Relaxed structures from a DFT study of P on Si's site in SiO2 (P3221)

They can include metastable forms and reference structures, such as a clean host or a free molecule. Learned potentials proposed many of the starting structures, and made any amorphous part.

A periodic cell (O96PSi47, charge +1), relaxed in HSE06:
144
Lattice="-12.4556 4.3147 0 -2.4911 -12.9442 0 7.4733 4.3147 10.9336" pbc="T T T"
Si -6.167 -10.698 0.02
Si -8.656 -6.377 0
Si -3.677 -6.373 0.001
Si -13.632 -6.338 0.004
Si -11.15 -2.071 0.025
O -4.761 -10.409 0.742
O -12.21 -6.086 0.71
O -7.235 -6.089 0.701
O -2.25 -6.104 0.705
O -9.729 -1.79 0.722
O -4.74 -1.806 0.667
O -12.347 2.488 0.702
O -7.302 2.497 0.754
O -2.256 -2.532 1.026
O -9.836 1.797 1.026
O -2.258 -11.116 1.111
O -9.723 -6.841 1.117
O -4.744 -6.834 1.114
O -12.221 -2.529 1.136
O -7.231 -2.513 1.12
O -4.781 1.802 1.101
Si -3.671 -10.864 1.839
Si -11.145 -6.569 1.82
Si -6.169 -6.562 1.813
Si -1.195 -6.581 1.832
Si -8.656 -2.259 1.834
Si -3.712 -2.252 1.806
Si -11.185 2.05 1.833
Si -6.192 2.054 1.836
O -11.65 -7.935 2.513
O -6.663 -7.924 2.513
O -1.69 -7.937 2.536
O -9.137 -3.624 2.537
O -4.122 -3.625 2.512
O 0.769 -3.608 2.528
O -1.645 0.697 2.527
O -6.636 0.681 2.55
O -11.008 -5.425 2.948
O -6.021 -5.401 2.925
O -1.062 -5.422 2.949
O -8.525 -1.101 2.946
O -3.489 -1.096 2.881
O 1.385 -1.057 2.874
O -6.044 3.219 2.938
O -3.549 -9.731 2.972
Si -7.586 -8.625 3.632
Si -5.082 -4.309 3.635
Si -2.584 0.01 3.642
Si -10.108 4.333 3.622
Si -2.614 -8.62 3.668
Si -10.075 -4.319 3.65
Si -0.128 -4.333 3.673
Si -7.588 -0.002 3.658
O -6.009 -3.182 4.313
O -8.533 1.109 4.34
O -3.549 1.086 4.346
O 1.419 1.122 4.334
O -8.52 -7.528 4.35
O -3.562 -7.522 4.365
O -11.02 -3.219 4.353
O -1.062 -3.229 4.375
O -9.204 3.603 4.736
O -4.146 3.621 4.734
O -1.671 -9.303 4.784
O -9.147 -5.007 4.777
O -4.159 -4.995 4.761
O 0.843 -5.016 4.76
O -6.674 -0.69 4.792
O -1.666 -0.705 4.751
Si -8.661 -6.377 5.465
Si -3.683 -6.359 5.473
Si 1.309 -6.386 5.476
Si -6.164 -2.06 5.464
Si -1.184 -2.057 5.481
Si -8.68 2.262 5.458
Si -3.68 2.259 5.451
Si 1.296 2.265 5.469
O -7.245 -6.109 6.184
O -2.254 -6.102 6.166
O -9.726 -1.844 6.202
O -4.74 -1.787 6.161
O 0.246 -1.789 6.166
O -2.259 2.509 6.162
O 2.725 2.512 6.177
O -7.26 2.559 6.164
O -4.748 -6.805 6.604
O 0.234 -6.834 6.591
O -7.223 -2.562 6.576
O -2.249 -2.498 6.604
O 2.727 -2.531 6.583
O -4.762 1.836 6.573
O 0.234 1.792 6.585
O -7.234 6.091 6.584
Si -1.196 -6.573 7.286
Si -6.169 -6.533 7.301
Si -8.631 -2.275 7.301
Si 1.303 -2.27 7.287
Si -3.681 -2.237 7.29
Si 3.793 2.028 7.276
Si -6.188 2.091 7.271
Si -1.193 2.052 7.284
O -1.677 -7.943 7.982
O -4.169 -3.603 7.989
O 0.805 -3.638 7.972
O -6.659 0.734 7.992
O -1.676 0.691 7.994
O 3.309 0.675 7.995
O 3.364 -7.952 8.059
O -4.17 5.067 8.057
O -6.058 -5.377 8.418
O -1.073 -5.425 8.41
O 3.966 -5.422 8.399
O -3.57 -1.081 8.406
O 1.44 -1.128 8.418
O -1.071 3.215 8.397
O 3.961 3.174 8.417
O -6.052 3.26 8.397
Si 2.382 -8.657 9.104
Si -5.096 -4.284 9.112
Si -0.114 -4.332 9.1
Si -7.577 0.017 9.106
Si -2.611 0.002 9.112
Si 2.37 -0.017 9.112
Si -5.073 4.294 9.12
Si -0.125 4.312 9.096
O -6.037 -3.195 9.833
O -1.03 -3.236 9.838
O 3.925 -3.21 9.814
O -3.539 1.115 9.822
O 1.428 1.089 9.808
O -1.06 5.418 9.803
O 1.493 -7.613 9.911
O -6.048 5.417 9.895
O 0.848 -5.06 10.173
O -4.16 -4.995 10.215
O -6.632 -0.662 10.222
O -1.68 -0.708 10.218
O 3.321 -0.684 10.234
O 5.839 3.501 10.233
O 0.812 3.616 10.212
O -4.187 3.622 10.267
P 6.259 2.214 10.931
Si 1.286 2.25 10.913
Si -1.213 6.574 10.911

A periodic cell (O96PSi47, charge -1), relaxed in HSE06:
144
Lattice="-12.4556 4.3147 0 -2.4911 -12.9442 0 7.4733 4.3147 10.9336" pbc="T T T"
Si -6.243 -10.673 0.013
Si -3.693 -6.386 0.014
Si -11.101 -2.065 -0.001
Si -1.18 -2.062 0.016
Si -6.164 -2.022 0.005
P -13.628 -6.392 0.132
Si -8.847 -6.448 0.171
O -10.664 -6.472 0.281
O -7.154 -6.268 0.487
O -2.231 -6.113 0.646
O -4.736 -1.753 0.7
O -9.711 -1.747 0.749
O -12.22 2.54 0.722
O -7.287 2.546 0.749
O -2.509 -11.3 0.825
O -4.9 -10.315 0.82
O -12.204 -2.508 1.092
O -7.218 -2.472 1.137
O -2.255 -2.497 1.135
O -9.744 1.724 1.082
O -4.833 1.73 1.077
O -4.699 -6.801 1.19
Si -6.22 -6.573 1.74
Si -3.755 -10.911 1.774
O -9.031 -6.888 1.841
Si -1.177 -6.553 1.781
Si -8.646 -2.251 1.847
Si -3.693 -2.26 1.819
Si -11.131 2.071 1.814
Si -6.204 2.07 1.843
Si -10.654 -6.707 1.872
O -11.493 -7.957 2.495
O -1.671 -7.893 2.517
O -9.134 -3.618 2.531
O -4.185 -3.638 2.48
O 0.828 -3.582 2.55
O -1.747 0.679 2.501
O -6.558 -7.91 2.597
O -6.699 0.721 2.57
O -6.147 -5.346 2.822
O -3.395 -9.816 2.894
O -11.019 -5.44 2.851
O -1.053 -5.382 2.881
O 1.524 -1.061 2.886
O -5.989 3.222 2.942
O -8.52 -1.122 2.992
O -3.583 -1.135 2.969
Si -2.554 -8.657 3.624
Si -7.544 -8.612 3.649
Si -10.089 -4.359 3.601
Si -5.142 -4.348 3.574
Si -0.112 -4.315 3.629
Si -2.64 -0.022 3.646
Si -9.969 4.332 3.604
Si -7.593 -0.011 3.691
O -11.035 -3.268 4.329
O 1.539 1.119 4.303
O -3.555 -7.644 4.378
O -5.982 -3.22 4.367
O -1.056 -3.237 4.357
O -8.551 1.056 4.421
O -3.572 1.061 4.375
O -8.482 -7.605 4.486
O -4.199 -5.117 4.637
O -1.58 -9.313 4.727
O -9.165 -5.057 4.728
O 0.829 -5.045 4.713
O -1.673 -0.712 4.734
O -6.623 -0.701 4.778
O -9.112 3.595 4.763
O -4.12 3.587 4.75
Si -3.698 -6.424 5.425
Si 1.303 -6.409 5.427
Si 1.36 2.256 5.431
Si -8.64 -6.37 5.494
Si -6.138 -2.068 5.483
Si -1.203 -2.071 5.459
Si -8.696 2.231 5.515
Si -3.686 2.23 5.481
O -2.267 -6.129 6.111
O -9.726 -1.837 6.129
O -7.225 -6.031 6.189
O -4.747 -1.776 6.235
O 0.21 -1.782 6.161
O -2.263 2.459 6.197
O 2.763 2.508 6.178
O -7.289 2.467 6.257
O 0.254 1.804 6.514
O -4.751 -6.806 6.586
O 0.23 -6.819 6.557
O -2.273 -2.55 6.558
O -7.235 -2.539 6.57
O 2.66 -2.533 6.605
O -4.775 1.78 6.584
O -7.198 6.155 6.648
Si -6.163 -6.507 7.306
Si -1.198 -6.541 7.251
Si -8.661 -2.266 7.262
Si -3.648 -2.226 7.335
Si 1.245 -2.216 7.319
Si -6.172 2.037 7.335
Si -1.146 2.043 7.284
Si 3.817 2.08 7.318
O -1.644 -7.908 7.979
O 3.317 -7.931 7.994
O -1.557 0.699 8.048
O 3.355 0.724 8.042
O -4.168 5.078 8.016
O -4.15 -3.573 8.059
O 0.701 -3.506 8.099
O -6.613 0.688 8.101
O -1.099 -5.369 8.342
O 3.91 -5.393 8.345
O 1.423 -1.001 8.349
O -6.027 -5.343 8.413
O -3.423 -1.059 8.404
O -6.009 3.23 8.404
O -1.012 3.243 8.358
O 3.903 3.26 8.415
Si 2.389 -8.617 9.119
Si -7.615 -0.035 9.141
Si 2.377 0.024 9.122
Si -5.067 4.32 9.119
Si -0.094 4.343 9.087
Si -0.243 -4.27 9.172
Si -5.102 -4.249 9.163
Si -2.451 -0.034 9.193
O -6.077 -3.138 9.834
O 1.46 1.14 9.829
O -1.027 5.456 9.783
O 1.489 -7.514 9.856
O 3.897 -3.258 9.852
O -3.429 1.075 9.861
O -6.017 5.377 9.875
O -1.256 -3.335 9.965
O 0.734 -5.035 10.206
O 3.294 -0.723 10.213
O -4.102 3.601 10.19
O 5.816 3.591 10.202
O 0.819 3.65 10.222
O -4.23 -5.004 10.279
O -6.74 -0.795 10.275
O -1.452 -0.686 10.255
Si -1.205 6.576 10.931

A periodic cell (O96PSi47, charge +1), relaxed in DD-r2SCAN (41.7% exact exchange):
144
Lattice="-12.2604 4.2471 0 -2.4521 -12.7414 0 7.3562 4.2471 10.7833" pbc="T T T"
Si -6.051 -10.506 0.023
Si -8.505 -6.255 0
Si -13.401 -6.217 0.006
Si -3.605 -6.249 0.003
Si -10.961 -2.02 0.023
O -4.619 -1.774 0.621
O -4.626 -10.243 0.689
O -11.965 -5.991 0.661
O -7.069 -5.998 0.651
O -2.166 -6.002 0.659
O -9.528 -1.768 0.675
O -12.106 2.442 0.656
O -7.126 2.462 0.695
O -2.166 -10.948 1.14
O -9.519 -6.735 1.144
O -4.618 -6.728 1.142
O -7.068 -2.48 1.141
O -2.175 -2.496 1.051
O -9.624 1.773 1.056
O -4.646 1.773 1.136
O -11.983 -2.493 1.156
Si -3.594 -10.719 1.815
Si -10.954 -6.49 1.798
Si -6.058 -6.486 1.791
Si -1.162 -6.501 1.806
Si -8.504 -2.252 1.809
Si -3.642 -2.241 1.781
Si -10.994 1.993 1.81
Si -6.076 2 1.811
O -11.488 -7.853 2.443
O -6.579 -7.847 2.442
O -4.085 -3.612 2.441
O -1.641 0.64 2.449
O -1.689 -7.855 2.462
O -9.012 -3.615 2.467
O 0.743 -3.6 2.458
O -6.557 0.629 2.474
O -10.861 -5.381 2.948
O -5.956 -5.359 2.926
O -1.069 -5.379 2.947
O -8.415 -1.128 2.943
O -3.461 -1.122 2.885
O 1.338 -1.082 2.876
O -5.976 3.127 2.94
O -3.515 -9.624 2.973
Si -7.495 -8.49 3.585
Si -2.598 -8.487 3.618
Si -9.944 -4.252 3.603
Si -0.15 -4.266 3.623
Si -5.031 -4.243 3.587
Si -7.496 -0.003 3.605
Si -2.569 0.01 3.591
Si -9.975 4.265 3.575
O -5.94 -3.095 4.222
O -8.426 1.13 4.239
O -3.515 1.114 4.245
O 1.373 1.144 4.24
O -8.412 -7.365 4.251
O -3.53 -7.367 4.271
O -10.871 -3.126 4.255
O -1.07 -3.133 4.268
O -4.115 -4.877 4.732
O 0.803 -4.895 4.74
O -1.661 -0.647 4.726
O -9.078 3.589 4.712
O -4.108 3.609 4.714
O -1.662 -9.115 4.754
O -9.03 -4.885 4.756
O -6.589 -0.637 4.76
Si -8.51 -6.253 5.393
Si 1.303 -6.264 5.404
Si -3.609 -6.238 5.4
Si -6.052 -2.002 5.389
Si -1.152 -2.002 5.403
Si -8.53 2.246 5.382
Si -3.609 2.247 5.378
Si 1.291 2.252 5.395
O -2.168 -6.005 6.044
O -4.615 -1.751 6.036
O 0.289 -1.764 6.044
O -7.098 2.513 6.042
O -2.175 2.473 6.042
O -7.08 -6.008 6.062
O -9.525 -1.812 6.08
O 2.733 2.472 6.055
O 0.28 -6.735 6.541
O -7.059 -2.517 6.526
O -2.167 -2.467 6.546
O 2.731 -2.497 6.529
O -4.638 1.798 6.52
O 0.278 1.764 6.533
O -7.068 5.991 6.536
O -4.623 -6.698 6.555
Si -6.058 -6.455 7.203
Si -1.162 -6.497 7.186
Si -8.482 -2.263 7.203
Si 1.296 -2.261 7.186
Si -3.609 -2.229 7.186
Si -6.076 2.027 7.172
Si -1.162 1.996 7.185
Si 3.749 1.97 7.177
O -1.676 -7.865 7.833
O -4.132 -3.593 7.832
O 0.77 -3.625 7.827
O -1.673 0.635 7.845
O 3.237 0.618 7.847
O -6.576 0.672 7.845
O -8.967 -3.627 7.909
O -4.129 4.94 7.901
O -1.078 -5.387 8.335
O 3.875 -5.38 8.33
O -5.99 -5.34 8.348
O 1.392 -1.152 8.338
O -3.534 -1.114 8.331
O -1.081 3.12 8.323
O 3.874 3.081 8.339
O -5.981 3.16 8.32
Si 2.322 -8.527 8.98
Si -0.139 -4.265 8.977
Si -5.043 -4.217 8.984
Si -7.486 0.014 8.985
Si -2.595 -0.002 8.987
Si 2.306 -0.019 8.986
Si -5.018 4.22 8.995
Si -0.151 4.243 8.972
O 3.84 -3.119 9.644
O -3.511 1.132 9.648
O 1.381 1.113 9.632
O -1.069 5.375 9.629
O 1.447 -7.451 9.735
O -5.966 -3.103 9.658
O -1.045 -3.144 9.66
O -5.974 5.365 9.724
O -4.112 -4.871 10.111
O 0.81 -4.933 10.081
O -1.672 -0.653 10.12
O -6.552 -0.61 10.126
O 3.245 -0.632 10.132
O 5.727 3.48 10.13
O 0.777 3.602 10.111
O -4.136 3.603 10.161
Si 1.28 2.237 10.763
P 6.175 2.194 10.782
Si -1.174 6.498 10.76

A periodic cell (O96PSi47, charge -1), relaxed in DD-r2SCAN (41.7% exact exchange):
144
Lattice="-12.2604 4.2471 0 -2.4521 -12.7414 0 7.3562 4.2471 10.7833" pbc="T T T"
Si -6.12 -10.482 0.007
Si -3.633 -6.255 0.008
Si -1.151 -1.995 0.023
P -13.387 -6.252 0.156
Si -8.704 -6.322 0.151
O -10.494 -6.357 0.256
O -7.026 -6.168 0.462
O -2.164 -6.012 0.602
O -4.61 -1.725 0.649
O -4.732 -10.173 0.726
O -9.516 -1.707 0.708
O -11.976 2.504 0.674
O -7.106 2.489 0.689
O -2.372 -11.151 0.917
O -11.978 -2.472 1.103
O -7.056 -2.435 1.144
O -9.534 1.691 1.107
O -4.678 1.716 1.121
O -4.6 -6.688 1.194
O -2.169 -2.454 1.169
Si -6.122 -6.497 1.716
Si -3.677 -10.772 1.759
O -8.889 -6.792 1.796
Si -10.5 -6.625 1.827
Si -1.156 -6.478 1.751
Si -8.492 -2.237 1.815
Si -3.625 -2.248 1.796
Si -10.939 2.011 1.788
Si -6.08 2.011 1.82
O -11.326 -7.881 2.416
O -1.684 -7.818 2.433
O -9.007 -3.604 2.447
O -4.149 -3.624 2.402
O -1.764 0.626 2.433
O -6.471 -7.845 2.525
O 0.786 -3.576 2.465
O -6.596 0.659 2.496
O -10.867 -5.395 2.828
O -6.082 -5.31 2.824
O -3.395 -9.7 2.906
O -1.066 -5.349 2.882
O 1.486 -1.096 2.894
O -5.932 3.134 2.943
O -3.564 -1.165 2.971
O -8.396 -1.15 2.986
Si -9.956 -4.292 3.538
Si -5.093 -4.279 3.523
Si -7.452 -8.482 3.604
Si -2.551 -8.522 3.574
Si -0.141 -4.252 3.575
Si -7.489 -0.013 3.638
Si -2.638 -0.028 3.602
Si -9.826 4.259 3.552
O -10.89 -3.176 4.214
O 1.504 1.137 4.204
O -3.525 -7.48 4.292
O -5.925 -3.126 4.261
O -1.07 -3.148 4.253
O -8.436 1.083 4.307
O -3.556 1.075 4.29
O -8.37 -7.443 4.394
O -4.157 -4.984 4.617
O -1.576 -9.128 4.687
O -9.048 -4.934 4.693
O 0.793 -4.925 4.685
O -1.673 -0.662 4.708
O -8.966 3.586 4.731
O -4.085 3.565 4.734
O -6.541 -0.646 4.761
Si 1.295 -6.292 5.342
Si 1.366 2.247 5.349
Si -3.626 -6.29 5.359
Si -8.487 -6.238 5.422
Si -6.028 -2.017 5.408
Si -1.167 -2.018 5.382
Si -8.528 2.217 5.433
Si -3.61 2.212 5.416
O -2.182 -6.018 5.995
O -9.525 -1.819 5.996
O 0.267 -1.76 6.024
O 2.784 2.484 6.043
O -7.061 -5.916 6.071
O -4.617 -1.76 6.105
O -7.105 2.404 6.127
O -2.163 2.426 6.055
O -4.628 -6.68 6.547
O 0.274 -6.726 6.493
O -7.072 -2.504 6.523
O -2.175 -2.51 6.516
O 2.681 -2.49 6.548
O 0.317 1.778 6.464
O -4.627 1.748 6.563
O -7.03 6.066 6.601
Si -1.161 -6.468 7.148
Si -6.055 -6.405 7.216
Si -8.515 -2.257 7.158
Si -3.571 -2.212 7.238
Si 1.248 -2.21 7.207
Si -6.049 1.975 7.249
Si -1.103 1.987 7.173
Si 3.773 2.026 7.212
O 3.239 -7.851 7.85
O -1.648 -7.837 7.815
O -4.099 -3.553 7.922
O 0.684 -3.511 7.926
O -1.552 0.639 7.874
O 3.271 0.664 7.868
O -4.128 4.976 7.873
O -6.518 0.631 7.981
O -5.965 -5.276 8.348
O -1.089 -5.348 8.276
O 3.812 -5.344 8.257
O -3.4 -1.07 8.325
O 1.369 -1.035 8.272
O -5.943 3.149 8.329
O -1.019 3.14 8.285
O 3.818 3.156 8.344
Si 2.317 -8.482 8.996
Si -0.248 -4.208 9.037
Si -7.536 -0.038 9.025
Si 2.31 0.027 8.984
Si -5.021 4.267 8.996
Si -0.117 4.271 8.957
Si -5.037 -4.172 9.054
Si -2.43 -0.023 9.056
O 1.414 1.174 9.638
O -1.038 5.403 9.606
O 1.414 -7.355 9.663
O 3.8 -3.157 9.672
O -5.971 -3.03 9.699
O -3.386 1.113 9.678
O -5.959 5.35 9.7
O -1.245 -3.232 9.767
O 0.712 -4.904 10.115
O 3.221 -0.655 10.105
O -1.433 -0.617 10.136
O -4.067 3.6 10.093
O 0.794 3.644 10.115
O 5.694 3.595 10.118
O -4.174 -4.894 10.181
O -6.717 -0.759 10.205
Si -3.56 2.247 10.781
Si 1.307 2.284 10.778
Si -1.164 6.486 10.78

A periodic cell (O96PSi47, charge +1), relaxed in r2SCAN:
144
Lattice="-12.2978 4.2601 0 -2.4596 -12.7802 0 7.3787 4.2601 10.8319" pbc="T T T"
Si -6.064 -10.524 0.023
Si -8.527 -6.263 0
Si -3.612 -6.257 0.003
Si -13.438 -6.228 0.006
Si -10.988 -2.014 0.023
P -1.179 -2.046 -0.001
O -11.976 -6.001 0.64
O -7.064 -6.01 0.631
O -2.146 -6.01 0.639
O -4.605 -1.768 0.601
O -12.109 2.461 0.631
O -4.61 -10.266 0.664
O -9.529 -1.762 0.654
O -7.114 2.485 0.671
O -2.151 -2.513 1.087
O -9.619 1.765 1.089
O -2.144 -10.998 1.169
O -9.522 -6.767 1.171
O -4.606 -6.759 1.171
O -11.993 -2.51 1.183
O -7.061 -2.498 1.168
O -4.629 1.766 1.168
Si -3.599 -10.765 1.823
Si -10.982 -6.521 1.806
Si -6.071 -6.517 1.8
Si -1.161 -6.532 1.813
Si -8.524 -2.271 1.816
Si -3.65 -2.258 1.792
Si -11.018 1.985 1.821
Si -6.087 1.996 1.819
O -11.528 -7.907 2.431
O -6.603 -7.901 2.432
O -1.699 -7.91 2.446
O -4.103 -3.653 2.43
O 0.739 -3.643 2.444
O -1.656 0.612 2.435
O -9.044 -3.657 2.453
O -6.586 0.602 2.457
O -3.499 -1.145 2.928
O 1.32 -1.106 2.915
O -3.549 -9.674 3.007
O -10.918 -5.417 2.984
O -5.999 -5.395 2.963
O -1.098 -5.416 2.984
O -8.463 -1.154 2.981
O -6.016 3.116 2.979
Si -7.53 -8.516 3.603
Si -2.617 -8.515 3.632
Si -9.987 -4.265 3.618
Si -5.059 -4.258 3.604
Si -0.165 -4.28 3.639
Si -7.531 -0.004 3.62
Si -2.591 0.011 3.609
Si -10.015 4.276 3.593
O -8.463 -7.368 4.247
O -10.927 -3.117 4.249
O -5.98 -3.087 4.22
O -8.475 1.149 4.235
O -3.549 1.137 4.244
O 1.355 1.162 4.239
O -3.562 -7.373 4.266
O -1.097 -3.123 4.262
O -1.669 -9.117 4.795
O -9.063 -4.871 4.8
O -4.13 -4.864 4.775
O 0.798 -4.882 4.783
O -6.61 -0.609 4.802
O -1.67 -0.619 4.772
O -9.107 3.628 4.758
O -4.127 3.651 4.763
Si -8.529 -6.26 5.417
Si 1.312 -6.274 5.427
Si -3.612 -6.248 5.423
Si -6.063 -1.996 5.413
Si -1.15 -1.998 5.426
Si -8.549 2.261 5.407
Si -3.613 2.266 5.406
Si 1.302 2.269 5.419
O -2.145 -6.013 6.048
O 0.318 -1.762 6.046
O -4.6 -1.746 6.041
O -7.09 2.526 6.047
O -2.153 2.493 6.048
O -7.071 -6.015 6.062
O -9.526 -1.805 6.08
O 2.77 2.49 6.057
O 0.31 -6.768 6.594
O -4.608 -6.73 6.606
O -7.052 -2.53 6.578
O -2.145 -2.486 6.598
O 2.768 -2.516 6.582
O -4.623 1.792 6.578
O 0.308 1.761 6.587
O -7.059 6 6.59
Si -6.069 -6.486 7.233
Si -1.158 -6.528 7.219
Si -8.502 -2.278 7.234
Si 1.306 -2.278 7.219
Si -3.613 -2.246 7.219
Si -6.088 2.021 7.207
Si -1.158 1.992 7.219
Si 3.768 1.965 7.208
O -1.684 -7.918 7.845
O 0.769 -3.664 7.841
O -4.148 -3.633 7.845
O -8.998 -3.667 7.919
O -6.599 0.642 7.86
O -1.682 0.609 7.858
O 3.243 0.59 7.858
O -4.146 4.924 7.908
O -6.03 -5.376 8.407
O -1.102 -5.422 8.396
O 3.86 -5.414 8.391
O 1.372 -1.171 8.396
O -3.566 -1.136 8.392
O -1.106 3.112 8.386
O 3.862 3.071 8.4
O -6.024 3.151 8.382
Si 2.313 -8.55 9.016
Si -0.154 -4.275 9.018
Si -5.072 -4.23 9.024
Si -7.523 0.013 9.028
Si -2.615 0 9.028
Si 2.301 -0.018 9.025
Si -5.045 4.233 9.035
Si -0.162 4.258 9.013
O -1.094 5.412 9.648
O 1.423 -7.449 9.748
O -6.01 -3.093 9.676
O -1.076 -3.131 9.676
O 3.827 -3.109 9.664
O 1.364 1.138 9.651
O -3.545 1.157 9.667
O -6.017 5.402 9.74
O -4.134 -4.856 10.182
O 0.803 -4.912 10.156
O -6.581 -0.585 10.198
O -1.683 -0.622 10.192
O 3.247 -0.605 10.2
O 5.735 3.527 10.204
O -4.153 3.646 10.23
O 0.776 3.645 10.182
Si 1.29 2.256 10.811
Si -1.169 6.53 10.809

A periodic cell (O96PSi47, charge -1), relaxed in r2SCAN:
144
Lattice="-12.2978 4.2601 0 -2.4596 -12.7802 0 7.3787 4.2601 10.8319" pbc="T T T"
Si -6.122 -10.505 0.005
Si -3.641 -6.258 0.004
Si -1.15 -1.989 0.024
Si -8.724 -6.328 0.144
P -13.406 -6.246 0.157
O -10.535 -6.349 0.254
O -7.031 -6.171 0.459
O -2.147 -6.023 0.58
O -4.596 -1.725 0.629
O -4.697 -10.21 0.689
O -9.519 -1.701 0.688
O -11.986 2.521 0.653
O -7.094 2.504 0.668
O -2.321 -11.197 0.985
O -11.99 -2.495 1.132
O -9.533 1.69 1.137
O -4.592 -6.715 1.215
O -7.051 -2.458 1.168
O -2.149 -2.472 1.199
O -4.652 1.718 1.153
Si -6.133 -6.528 1.73
Si -3.676 -10.815 1.775
O -8.907 -6.845 1.798
Si -10.534 -6.657 1.834
Si -1.157 -6.512 1.758
Si -8.511 -2.255 1.821
Si -3.629 -2.265 1.806
Si -10.968 2.004 1.797
Si -6.085 2.007 1.827
O -11.381 -7.934 2.396
O -1.699 -7.878 2.417
O -4.164 -3.661 2.398
O -9.038 -3.643 2.434
O 0.781 -3.623 2.447
O -1.774 0.601 2.428
O -6.481 -7.905 2.523
O -6.611 0.628 2.48
O -10.914 -5.439 2.871
O -1.097 -5.389 2.919
O -6.114 -5.35 2.87
O 1.462 -1.124 2.939
O -3.451 -9.738 2.952
O -8.439 -1.171 3.018
O -3.598 -1.183 3.006
O -5.971 3.124 2.982
Si -5.119 -4.288 3.547
Si -7.486 -8.509 3.624
Si -2.58 -8.544 3.592
Si -9.995 -4.306 3.557
Si -0.156 -4.267 3.589
Si -7.52 -0.012 3.65
Si -2.66 -0.027 3.623
Si -9.873 4.271 3.567
O -10.949 -3.17 4.207
O -1.096 -3.138 4.246
O 1.482 1.158 4.202
O -3.557 -7.468 4.29
O -5.977 -3.114 4.255
O -8.48 1.111 4.293
O -3.592 1.098 4.292
O -8.422 -7.448 4.394
O -1.593 -9.128 4.73
O -4.171 -4.953 4.679
O -9.073 -4.914 4.742
O 0.787 -4.913 4.73
O -6.568 -0.616 4.808
O -1.686 -0.636 4.757
O -8.993 3.631 4.772
O -4.109 3.606 4.79
Si -3.628 -6.289 5.392
Si 1.303 -6.304 5.364
Si -8.506 -6.245 5.45
Si -6.044 -2.011 5.433
Si -1.163 -2.016 5.407
Si -3.614 2.231 5.446
Si 1.375 2.266 5.372
Si -8.541 2.237 5.45
O -2.159 -6.02 6.01
O -9.527 -1.82 5.994
O 0.299 -1.759 6.027
O 2.821 2.508 6.043
O -7.054 -5.926 6.079
O -4.602 -1.761 6.102
O -7.088 2.419 6.122
O -2.137 2.454 6.053
O 0.304 -6.763 6.546
O 0.349 1.775 6.521
O -4.612 -6.71 6.605
O -7.067 -2.517 6.581
O -2.15 -2.532 6.571
O 2.724 -2.505 6.595
O -4.605 1.742 6.627
O -7.025 6.078 6.656
Si -1.155 -6.503 7.186
Si -8.54 -2.275 7.189
Si 1.264 -2.232 7.235
Si -1.1 1.986 7.203
Si 3.788 2.021 7.241
Si -6.067 -6.439 7.253
Si -3.576 -2.232 7.268
Si -6.059 1.968 7.282
O -1.66 -7.896 7.826
O -9.056 -3.645 7.863
O -4.118 -3.597 7.932
O 0.693 -3.564 7.927
O -1.573 0.611 7.871
O 3.27 0.635 7.87
O -4.144 4.957 7.886
O -6.545 0.6 7.993
O -1.103 -5.396 8.349
O 3.785 -5.374 8.311
O 1.352 -1.066 8.336
O -6.009 -5.316 8.414
O -3.441 -1.09 8.38
O -5.989 3.14 8.39
O -1.047 3.127 8.353
O 3.805 3.142 8.406
Si 2.308 -8.509 9.036
Si 2.304 0.027 9.02
Si -5.052 4.279 9.037
Si -0.13 4.281 9
Si -5.065 -4.187 9.095
Si -0.246 -4.225 9.076
Si -7.584 -0.034 9.061
Si -2.452 -0.022 9.088
O -1.064 5.436 9.629
O 1.385 -7.36 9.676
O 3.78 -3.135 9.68
O -6.013 -3.021 9.719
O -3.419 1.134 9.696
O 1.395 1.198 9.651
O -6.004 5.389 9.717
O -1.256 -3.219 9.78
O -4.186 -4.881 10.249
O 0.726 -4.884 10.189
O -1.426 -0.588 10.18
O 3.23 -0.617 10.174
O -4.091 3.639 10.166
O 5.702 3.64 10.191
O 0.793 3.684 10.185
O -6.772 -0.73 10.283
Si -3.567 2.262 10.83
Si 1.318 2.299 10.825
Si -1.158 6.516 10.83
